Relaxed structures from a DFT study of randomly placed Co atoms on Si sites in CoSi (P213); 12.0 per 100 lattice sites, or 24% of the Si sites, begun with parallel moments

They can include metastable forms, forms that only their symmetry keeps from distorting, and reference structures, such as a clean host or a free molecule. Many lattices were held, and may come from another functional. Learned potentials proposed many of the starting structures, and made any amorphous part.

A periodic cell (119 Co and 73 Si atoms, net moment 62.4 μB), relaxed in PBEsol with the lattice free:
192
Lattice="-0.0063 -8.7118 -8.716 0.0185 -8.836 8.8402 -13.1554 0.009 -0.0186" pbc="T T T"
Co -3.75 -8.107 -8.089
Co -12.469 -8.085 -8.042
Co -9.381 -10.18 -7.168
Si -10.233 -7.954 -7.197
Si -5.903 -8.002 -7.195
Si -1.552 -8.036 -7.182
Co -0.594 -10.238 -7.132
Co -11.552 -9.334 -5.888
Si -12.394 -7.176 -5.911
Co -3.698 -7.128 -5.874
Co -7.19 -9.382 -5.833
Co -2.763 -9.359 -5.821
Co -8.008 -7.133 -5.848
Co -6.001 -11.607 -4.971
Si -4.987 -9.519 -5.035
Si -0.667 -9.422 -4.958
Si -9.422 -9.316 -4.985
Co -5.81 -7.305 -4.994
Co -1.447 -7.173 -4.979
Co -10.273 -7.139 -4.981
Co -1.489 -11.576 -4.867
Co -10.347 -11.479 -4.916
Co -12.524 -8.069 -3.805
Si -7.184 -5.892 -3.834
Co -3.718 -12.563 -3.654
Co -12.514 -12.467 -3.697
Co -8.154 -12.476 -3.701
Co -3.684 -8.15 -3.717
Si -2.848 -5.945 -3.665
Co -12.367 -3.74 -3.696
Co -3.628 -3.75 -3.697
Si -2.842 -10.285 -3.631
Si -7.207 -10.205 -3.626
Si -11.573 -10.118 -3.581
Co -8.112 -8.079 -3.637
Si -11.557 -5.983 -3.498
Si -5.836 -3.701 -2.969
Co -5.013 -5.939 -2.881
Co -0.631 -5.842 -2.901
Si -10.198 -3.673 -2.86
Si -5.898 -12.515 -2.842
Si -10.272 -12.402 -2.818
Co -4.992 -10.407 -2.802
Co -9.358 -10.322 -2.762
Co -0.592 -10.317 -2.773
Co -5.884 -8.159 -2.829
Co -9.319 -5.861 -2.825
Co -1.47 -3.722 -2.769
Co -9.444 -14.64 -2.703
Si -1.468 -12.499 -2.728
Co -10.366 -8.047 -2.724
Co -1.494 -8.038 -2.739
Co -7.254 -4.923 -1.689
Si -8.022 -2.765 -1.641
Co -2.851 -13.876 -1.501
Co -7.257 -13.781 -1.476
Co -11.598 -13.65 -1.535
Si -3.68 -11.7 -1.47
Co -2.897 -9.499 -1.453
Co -7.292 -9.435 -1.464
Co -12.524 -7.253 -1.539
Si -3.741 -7.32 -1.506
Si -8.064 -7.21 -1.454
Co -2.871 -5.129 -1.476
Co -11.528 -4.959 -1.49
Si -3.642 -2.962 -1.499
Si -12.476 -2.871 -1.527
Si -8.108 -15.993 -1.409
Si -12.496 -11.602 -1.445
Si -8.072 -11.628 -1.382
Co -12.525 -15.856 -1.337
Co -11.636 -9.461 -1.337
Si -5.14 -9.523 -0.664
Si -0.71 -9.309 -0.711
Co -5.915 -7.331 -0.652
Co -5.148 -5.102 -0.651
Co -10.271 -2.786 -0.68
Co -5.937 -2.803 -0.696
Si -5.066 -0.689 -0.686
Co -5.953 -16.015 -0.552
Si -5.096 -13.892 -0.645
Co -5.897 -11.695 -0.643
Co -10.3 -11.543 -0.579
Co -1.529 -11.549 -0.595
Si -9.457 -9.403 -0.643
Si -0.706 -5.101 -0.649
Si -9.386 -5.02 -0.56
Co -1.49 -2.773 -0.586
Co -10.286 -16.036 -0.539
Co -1.62 -16.047 -0.484
Co -0.633 -13.875 -0.517
Si -9.605 -13.793 -0.502
Co -10.294 -7.17 -0.529
Co -1.649 -7.199 -0.488
Co -7.248 -5.824 0.547
Co -3.758 -12.582 0.601
Co -3.775 -8.215 0.644
Co -12.551 -3.721 0.617
Co -3.767 -3.734 0.637
Co -8.092 -3.563 0.591
Co -8.108 -16.886 0.715
Co -11.697 -14.57 0.682
Co -8.142 -12.531 0.7
Co -12.546 -12.385 0.657
Co -7.249 -10.325 0.725
Co -12.508 -8.129 0.735
Co -8.162 -8.097 0.703
Si -11.681 -5.858 0.69
Si -11.586 -1.554 0.726
Si -7.233 -1.443 0.674
Si -7.286 -14.684 0.781
Si -2.794 -14.608 0.811
Si -2.884 -10.414 0.842
Si -2.974 -5.896 0.761
Si -2.854 -1.609 0.824
Si -11.616 -10.322 0.882
Si -5.912 -3.763 1.426
Co -0.686 -10.266 1.52
Si -5.925 -8.079 1.529
Co -10.291 -3.722 1.54
Co -5.087 -1.547 1.503
Co -9.422 -14.682 1.606
Co -5.076 -14.686 1.551
Co -10.42 -12.492 1.621
Co -1.519 -12.507 1.615
Si -5.816 -12.437 1.566
Co -5.043 -10.275 1.587
Co -9.426 -10.242 1.645
Si -10.301 -8.062 1.578
Si -1.608 -8.103 1.605
Co -9.438 -5.968 1.604
Co -5.096 -5.96 1.559
Co -0.67 -6.009 1.601
Co -1.605 -3.722 1.631
Co -0.648 -14.781 1.722
Co -7.18 -13.711 2.839
Si -12.448 -2.933 2.837
Co -3.68 -11.772 2.875
Co -12.481 -11.69 2.872
Si -8.068 -11.581 2.899
Co -11.542 -9.373 2.938
Co -7.243 -9.343 2.881
Si -12.5 -7.284 2.942
Co -3.774 -7.35 2.911
Si -8.084 -7.198 2.893
Co -11.684 -5.11 2.903
Co -2.898 -5.146 2.93
Co -7.27 -4.996 2.855
Si -8.153 -2.879 2.851
Co -3.67 -2.888 2.872
Co -2.718 -13.878 3.04
Co -2.779 -9.514 2.97
Co -11.565 -13.891 3.074
Si -9.377 -13.861 3.704
Co -5.897 -11.637 3.745
Si -0.59 -9.587 3.731
Si -5.071 -5.109 3.687
Si -0.739 -5.089 3.698
Si -9.539 -5.016 3.673
Co -4.975 -13.864 3.75
Si -0.583 -13.728 3.765
Co -10.258 -11.634 3.847
Si -9.401 -9.472 3.826
Si -5.043 -9.496 3.751
Co -1.537 -7.355 3.831
Co -10.344 -7.197 3.83
Co -6.007 -7.23 3.806
Co -1.537 -11.638 3.879
Co -8.084 -12.58 5.026
Si -11.627 -10.333 5.1
Co -7.198 -10.289 5.081
Co -3.696 -8.265 5.149
Co -12.521 -8.184 5.059
Co -8.184 -8.071 5.084
Si -2.951 -6.052 5.06
Si -7.308 -5.895 5.093
Si -2.813 -10.39 5.191
Si -11.721 -5.945 5.162
Si -5.933 -8.231 5.874
Co -0.745 -5.952 5.88
Co -4.925 -10.414 6.041
Co -9.431 -10.295 6.005
Co -0.571 -10.348 6.008
Si -10.36 -8.054 5.985
Si -1.421 -8.127 6.029
Co -5.058 -6.057 5.955
Co -11.587 -9.468 7.302
Co -2.783 -9.495 7.32
Co -7.215 -9.409 7.314
Si -3.719 -7.365 7.325
Si -9.444 -9.489 8.146
Si -0.61 -9.452 8.164

A periodic cell (119 Co and 73 Si atoms, net moment 65.1 μB), relaxed in PBEsol with the lattice free:
192
Lattice="4.4169 -8.7812 4.3618 13.1897 4.3616 0.003 -0.0166 4.4207 13.1621" pbc="T T T"
Co 5.161 0.658 0.682
Si 10.327 2.889 0.67
Si 2.943 0.649 1.39
Si 11.646 0.591 1.49
Si 7.316 0.66 1.517
Co 3.721 -1.561 1.6
Co 8.19 2.802 1.577
Co 12.559 2.76 1.596
Si 9.501 -2.897 2.809
Co 5.959 -0.654 2.799
Co 14.725 -0.692 2.821
Co 1.584 -0.591 2.809
Si 5.138 1.511 2.81
Co 10.326 -0.647 2.88
Si 9.503 1.502 2.901
Si 13.906 1.527 2.929
Co 10.398 3.727 2.852
Si 5.08 -2.854 2.96
Co 8.179 -5.083 3.608
Co 7.277 -2.894 3.638
Co 2.971 1.531 3.632
Co 3.76 -5.009 3.727
Co 2.87 -2.841 3.713
Co 11.651 -2.805 3.713
Si 8.049 -0.733 3.744
Si 12.504 -0.703 3.692
Co 7.25 1.538 3.724
Si 8.121 3.703 3.678
Si 12.55 3.656 3.71
Co 15.991 -2.776 3.787
Si 3.655 -0.686 3.839
Co 11.623 1.542 3.78
Si 10.34 -5.888 4.895
Si 5.905 -5.807 4.994
Co 9.553 -3.704 4.999
Co 0.567 0.63 5.017
Co 9.423 0.615 5.015
Co 13.804 0.571 4.975
Co 5.068 0.693 4.974
Si 5.918 2.862 5.029
Co 5.097 -8.048 5.06
Co 5.064 -3.662 5.128
Co 13.943 -3.714 5.063
Co 6.015 -1.484 5.067
Si 10.376 -1.496 5.087
Si 14.774 -1.47 5.098
Co 1.571 -1.513 5.156
Si 10.27 2.829 5.158
Co 8.212 -5.961 5.838
Si 7.357 -3.679 5.778
Si 11.775 -3.738 5.805
Co 8.07 2.833 5.845
Co 3.778 2.857 5.753
Si 16.156 -3.75 5.862
Si 2.818 -3.588 5.91
Co 2.844 0.701 5.892
Si 7.28 0.668 5.923
Co 12.49 2.925 5.914
Si 11.662 5.119 5.902
Co 3.807 -5.905 5.984
Co 8.263 -1.557 5.955
Co 3.84 -1.539 6.025
Co 12.608 -1.547 5.969
Si 11.709 0.742 5.963
Co 6.026 -4.978 7.141
Co 10.42 -5.049 7.128
Co 5.979 3.759 7.114
Si 9.588 -2.899 7.219
Si 13.957 -2.884 7.25
Co 10.422 -0.651 7.247
Si 0.78 1.569 7.161
Co 13.91 1.552 7.167
Co 10.418 3.8 7.224
Si 5.185 -7.192 7.304
Si 5.188 -2.802 7.336
Co 14.848 -0.662 7.271
Co 1.52 -0.601 7.312
Co 5.983 -0.63 7.279
Co 4.986 1.562 7.257
Co 9.415 1.572 7.307
Si 8.146 -5.075 7.97
Co 7.369 -2.881 8.05
Co 3.813 3.644 8.001
Si 3.839 -5.07 8.117
Co 11.707 -2.824 8.109
Co 16.084 -2.825 8.124
Si 8.164 -0.728 8.083
Si 3.755 -0.572 8.054
Si 12.584 -0.614 8.107
Co 11.692 1.578 8.127
Co 8.103 3.566 8.131
Si 12.533 3.688 8.083
Co 11.625 5.966 8.137
Co 2.91 -2.779 8.169
Co 7.21 1.392 8.178
Co 2.776 1.528 8.223
Co 9.495 -3.77 9.333
Co 5.99 -5.972 9.421
Co 13.866 -3.776 9.374
Co 13.953 0.65 9.411
Si 10.195 2.789 9.375
Co 5.893 2.855 9.386
Si 14.677 2.875 9.443
Si 1.455 2.955 9.379
Co 13.8 5.048 9.409
Co 5.04 -3.717 9.451
Co 6.007 -1.511 9.499
Si 10.407 -1.494 9.472
Si 14.755 -1.52 9.458
Co 9.354 0.559 9.496
Co 4.981 0.657 9.477
Co 9.461 5.053 9.456
Si 7.277 -3.788 10.187
Co 11.656 0.588 10.246
Co 3.6 2.924 10.192
Si 7.272 4.945 10.169
Si 11.745 -3.739 10.266
Co 8.226 -1.655 10.281
Co 12.634 -1.639 10.311
Co 3.714 -1.458 10.343
Si 16.107 0.713 10.301
Co 12.526 2.85 10.298
Si 11.66 5.052 10.262
Co 12.531 7.174 10.31
Co 16.94 -1.512 10.367
Si 7.181 0.649 10.372
Si 2.853 0.749 10.38
Co 8.15 2.738 10.427
Co 10.325 3.728 11.524
Co 5.865 -4.962 11.594
Si 5.127 -2.741 11.631
Co 10.264 -0.76 11.643
Co 14.745 -0.657 11.583
Co 5.722 -0.486 11.632
Si 13.821 1.468 11.581
Co 4.955 1.738 11.614
Co 1.468 3.771 11.567
Co 14.674 3.758 11.617
Si 9.429 -2.975 11.666
Si 13.848 -2.964 11.685
Si 9.509 1.426 11.693
Co 6.057 3.816 11.652
Si 9.387 5.87 11.667
Si 13.778 5.922 11.717
Co 7.277 -2.966 12.439
Co 7.971 -0.676 12.418
Si 12.459 -0.706 12.384
Co 3.769 3.814 12.394
Co 11.599 -2.855 12.494
Si 3.633 -0.593 12.504
Si 16.835 -0.627 12.528
Co 11.67 1.477 12.47
Co 16.006 1.581 12.471
Si 12.398 3.652 12.515
Co 7.239 5.859 12.503
Co 11.563 5.9 12.507
Co 12.425 8.185 12.483
Co 2.727 1.599 12.568
Co 7.18 1.584 12.552
Si 8.211 3.635 12.555
Co 5.041 -3.682 13.74
Co 5.937 -1.488 13.708
Co 13.781 0.589 13.743
Si 14.716 -1.485 13.836
Co 9.424 0.601 13.811
Co 10.319 2.834 13.827
Si 5.754 2.881 13.773
Si 1.452 2.997 13.795
Co 13.779 4.984 13.818
Co 9.432 -3.746 13.876
Si 10.223 -1.579 13.851
Co 4.982 0.702 13.858
Si 14.695 2.794 13.866
Co 9.421 5.071 13.86
Co 12.492 -1.609 14.637
Co 8.07 -1.539 14.62
Co 3.688 -1.448 14.644
Si 7.243 0.615 14.611
Si 11.671 0.712 14.643
Si 7.27 -3.684 14.675
Si 2.846 0.714 14.715
Co 8.069 2.833 14.734
Co 12.601 2.806 14.747
Co 16.046 0.641 14.757
Co 5.859 -0.633 15.932
Co 10.383 -0.602 15.898
Si 4.892 -2.899 15.968
Co 14.652 -0.773 15.994
Si 13.893 1.4 16.015
Co 9.357 -2.82 16.064
Co 7.069 -2.756 16.82
Co 12.514 -0.667 16.867

A periodic cell (119 Co and 73 Si atoms, net moment 61.6 μB), relaxed in PBEsol with the lattice free:
192
Lattice="0.01 -8.7719 -8.7806 0.0415 -8.7705 8.7794 -13.1559 -4.347 -0.024" pbc="T T T"
Co -12.566 -12.483 -8.226
Si -2.887 -10.236 -8.065
Co -10.303 -12.505 -7.372
Si -1.507 -8.083 -7.293
Co -0.638 -10.37 -7.233
Co -5.031 -10.331 -7.228
Co -7.186 -13.822 -5.956
Si -12.405 -11.645 -5.968
Co -2.878 -9.362 -5.955
Co -11.661 -13.846 -5.928
Si -8.077 -11.684 -5.933
Si -3.707 -11.632 -5.921
Co -7.295 -9.488 -5.922
Si -3.789 -7.147 -5.83
Co -10.279 -11.651 -5.186
Si -5.016 -13.908 -5.129
Si -9.496 -13.79 -5.107
Co -5.887 -11.67 -5.108
Co -1.604 -11.574 -5.059
Si -0.709 -9.478 -5.113
Si -5.175 -9.445 -5.092
Co -1.503 -7.268 -5.128
Co -10.301 -15.968 -4.996
Si -9.466 -9.535 -4.975
Co -5.985 -7.221 -4.939
Co -8.089 -12.561 -3.803
Co -12.574 -12.518 -3.834
Co -3.733 -12.53 -3.789
Co -12.522 -8.2 -3.781
Co -2.911 -5.883 -3.807
Co -12.432 -16.798 -3.69
Si -7.255 -14.708 -3.65
Si -11.618 -14.576 -3.684
Co -11.518 -10.341 -3.681
Co -7.259 -10.326 -3.697
Si -2.902 -10.265 -3.727
Co -3.827 -8.154 -3.741
Co -8.187 -8.106 -3.737
Si -1.457 -12.521 -2.995
Si -5.887 -12.428 -2.954
Co -4.958 -14.696 -2.854
Co -9.427 -14.641 -2.901
Co -10.301 -12.358 -2.904
Co -0.687 -10.322 -2.856
Si -1.544 -8.074 -2.944
Co -0.65 -5.963 -2.889
Si -10.172 -16.823 -2.769
Co -0.634 -14.74 -2.831
Co -4.989 -10.326 -2.814
Si -5.989 -8.118 -2.835
Si -10.381 -7.921 -2.849
Co -5.068 -5.95 -2.785
Si -1.435 -3.734 -2.772
Co -9.38 -10.147 -2.704
Co -11.614 -18.172 -1.618
Co -7.091 -18.135 -1.578
Co -7.142 -13.753 -1.602
Co -2.784 -13.786 -1.614
Si -12.311 -11.556 -1.64
Si -8.04 -11.617 -1.564
Co -2.838 -9.396 -1.596
Co -12.523 -7.225 -1.599
Co -2.909 -5.004 -1.582
Co -8.129 -16.018 -1.462
Si -3.635 -16.012 -1.525
Si -12.504 -15.939 -1.509
Co -11.617 -13.761 -1.508
Si -3.667 -11.666 -1.529
Co -11.481 -9.352 -1.457
Co -7.187 -9.431 -1.479
Co -8.129 -7.227 -1.522
Si -3.642 -7.205 -1.529
Co -7.192 -4.969 -1.535
Si -3.739 -2.822 -1.462
Co -9.337 -18.146 -0.763
Si -9.428 -13.814 -0.798
Co -1.393 -7.187 -0.795
Co -5.806 -15.97 -0.678
Si -5.007 -13.811 -0.72
Si -0.658 -13.838 -0.715
Co -5.861 -11.678 -0.692
Co -1.559 -11.632 -0.672
Si -5.04 -5.098 -0.654
Si -9.404 -4.98 -0.713
Co -0.637 -4.932 -0.749
Si -5.042 -18.172 -0.601
Co -1.512 -15.976 -0.649
Co -10.381 -15.897 -0.603
Co -10.219 -11.499 -0.604
Si -5.101 -9.535 -0.623
Co -0.661 -9.373 -0.605
Si -9.322 -9.312 -0.609
Co -5.92 -7.262 -0.61
Co -10.323 -7.119 -0.606
Co -5.929 -2.826 -0.632
Co -1.642 -2.764 -0.611
Co -8.085 -12.628 0.535
Co -3.771 -8.174 0.517
Si -11.498 -19.032 0.627
Si -7.283 -19.014 0.598
Co -12.478 -16.916 0.567
Si -7.211 -14.741 0.621
Co -3.691 -12.501 0.642
Co -12.401 -12.354 0.612
Co -2.796 -5.992 0.637
Si -7.269 -5.907 0.628
Co -8.041 -3.718 0.643
Co -3.755 -3.725 0.645
Co -8.072 -16.883 0.728
Co -3.672 -16.827 0.652
Si -11.686 -14.62 0.693
Si -2.817 -14.629 0.652
Si -11.596 -10.196 0.691
Si -2.741 -10.176 0.678
Co -12.399 -8.016 0.658
Si -11.624 -5.79 0.668
Co -7.186 -10.37 0.762
Co -8.019 -8.099 0.77
Co -0.58 -5.887 1.409
Si -1.49 -3.791 1.419
Si -10.275 -16.856 1.461
Co -9.353 -14.709 1.541
Co -0.536 -14.725 1.518
Co -4.997 -14.617 1.477
Si -10.139 -12.353 1.523
Co -0.643 -10.296 1.547
Co -9.412 -10.145 1.531
Si -10.244 -7.984 1.53
Co -1.548 -8.011 1.493
Co -5.076 -5.885 1.484
Si -5.89 -3.7 1.494
Co -9.355 -19.054 1.559
Co -5.879 -16.824 1.575
Si -5.926 -12.393 1.59
Si -1.37 -12.43 1.552
Co -4.864 -10.328 1.611
Si -5.791 -8.111 1.558
Co -9.358 -5.932 1.573
Co -2.694 -13.78 2.728
Co -11.507 -13.675 2.721
Co -8.021 -11.61 2.741
Co -3.609 -7.258 2.721
Co -11.528 -18.199 2.823
Co -7.185 -13.884 2.85
Co -12.587 -11.552 2.839
Co -11.53 -9.318 2.791
Co -2.865 -4.982 2.787
Si -8.004 -16.068 2.864
Co -12.397 -15.943 2.873
Si -3.673 -11.744 2.949
Co -2.758 -9.491 2.944
Co -7.157 -9.36 2.906
Si -12.524 -7.286 2.92
Si -8.063 -7.236 2.932
Si -0.511 -9.493 3.649
Co -0.65 -5.097 3.648
Co -10.187 -16.074 3.672
Si -0.606 -13.894 3.689
Si -9.437 -13.81 3.664
Co -4.932 -13.803 3.743
Co -10.328 -11.584 3.715
Si -9.41 -9.475 3.691
Si -4.972 -9.382 3.712
Co -1.517 -11.642 3.831
Co -5.856 -11.509 3.81
Co -1.539 -7.342 3.813
Co -5.928 -7.205 3.776
Co -11.643 -14.728 4.944
Si -11.783 -10.238 4.9
Si -2.838 -5.895 4.946
Co -8.094 -12.512 4.996
Co -8.117 -8.152 5.027
Si -7.224 -14.649 5.125
Co -12.489 -12.484 5.066
Si -7.309 -10.332 5.112
Si -2.841 -10.269 5.122
Co -3.7 -8.117 5.063
Co -3.67 -12.435 5.188
Si -10.255 -12.471 5.831
Co -9.563 -10.285 5.827
Co -9.412 -14.613 5.871
Si -5.877 -12.443 5.888
Co -0.658 -10.239 5.89
Si -1.496 -8.093 5.931
Si -5.885 -8.033 5.912
Co -4.994 -10.278 5.998
Co -11.567 -13.734 7.199
Si -12.453 -11.603 7.226
Co -8.13 -11.501 7.244
Co -2.804 -9.381 7.264
Co -10.328 -11.581 8.014
Si -0.609 -9.524 8.066
